Relaxed point defects in KBa4Sr3Bi3Te3 (R3)

Each is one defect in a periodic cell, named by the atoms that it adds and removes. Nearby atoms may have rearranged, and its site needn't be the most stable one. Unless it was free, the lattice is the bulk crystal's, which may come from another functional.

One Te vacancy (Ba20Bi15K5Sr15Te14), relaxed in r2SCAN+rVV10:
69
Lattice="7.2505 -12.5582 0 -14.501 0 0 14.501 -8.3721 -15.1143" pbc="T T T"
Bi 8.065 -15.269 -14.274
Bi 4.498 -11.906 -14.284
Bi 9.224 -10.463 -14.301
Ba 17.058 -19.448 -14.013
Ba 10.88 -17.614 -14.027
Ba 15.61 -13.17 -13.988
K 0.011 -8.374 -13.832
Te 12.641 -14.538 -12.872
Te 13.537 -19.482 -12.844
Te 17.381 -16.217 -12.827
Sr 6.253 -17.482 -12.437
Ba 7.301 -12.498 -12.415
Sr 12.021 -10.955 -12.449
Sr 3.498 -9.265 -12.434
Bi -2.763 -7.746 -11.263
Bi 1.934 -6.276 -11.272
Bi 0.873 -11.108 -11.241
Ba 9.855 -15.239 -11.039
Ba 3.784 -13.498 -10.953
Ba 8.321 -8.987 -10.985
K 14.503 -16.743 -10.814
Te 10.128 -12.018 -9.833
Te 5.381 -10.37 -9.822
Sr 3.449 -17.683 -9.401
Sr 13.542 -13.282 -9.422
Sr 4.723 -6.752 -9.42
Ba 0.013 -8.366 -9.347
Bi 11.721 -16.093 -8.255
Bi 1.979 -14.69 -8.242
Bi 8.05 -6.913 -8.231
Ba 0.954 -4.7 -8.07
Ba 2.565 -11.092 -7.978
Ba -3.615 -9.24 -7.965
K 7.234 -12.602 -7.818
Te -0.962 -11.115 -6.801
Te 2.817 -7.835 -6.837
Te -1.895 -6.165 -6.78
Sr 10.727 -13.436 -6.419
Sr 6.26 -9.115 -6.407
Sr 4.682 -15.157 -6.29
Ba -7.269 -4.181 -6.329
Bi 8.044 -15.278 -5.241
Bi 4.477 -11.908 -5.203
Bi 9.186 -10.49 -5.222
Ba 3.587 -5.058 -4.996
Ba 1.052 -13.172 -4.935
Ba -4.707 -6.896 -4.946
K 0 -8.376 -4.77
Te -1.902 -14.544 -3.796
Te 6.265 -6.923 -3.791
Te -4.431 -3.666 -3.732
Sr -2.513 -10.952 -3.384
Sr 3.484 -9.246 -3.374
Sr -0.968 -4.93 -3.368
Ba 7.257 -12.559 -3.304
Bi 0.821 -11.086 -2.192
Bi -2.772 -7.73 -2.195
Bi 1.951 -6.299 -2.193
Ba 3.649 -13.41 -1.926
Ba -6.197 -8.981 -1.926
Ba 2.562 -2.715 -1.929
K -7.274 -4.185 -1.743
Te -4.399 -12.028 -0.764
Te -0.947 -2.743 -0.754
Te 5.365 -10.351 -0.748
Sr -9.751 -6.765 -0.354
Sr -3.762 -5.063 -0.366
Sr -8.228 -0.718 -0.356
Ba -0.003 -8.362 -0.283
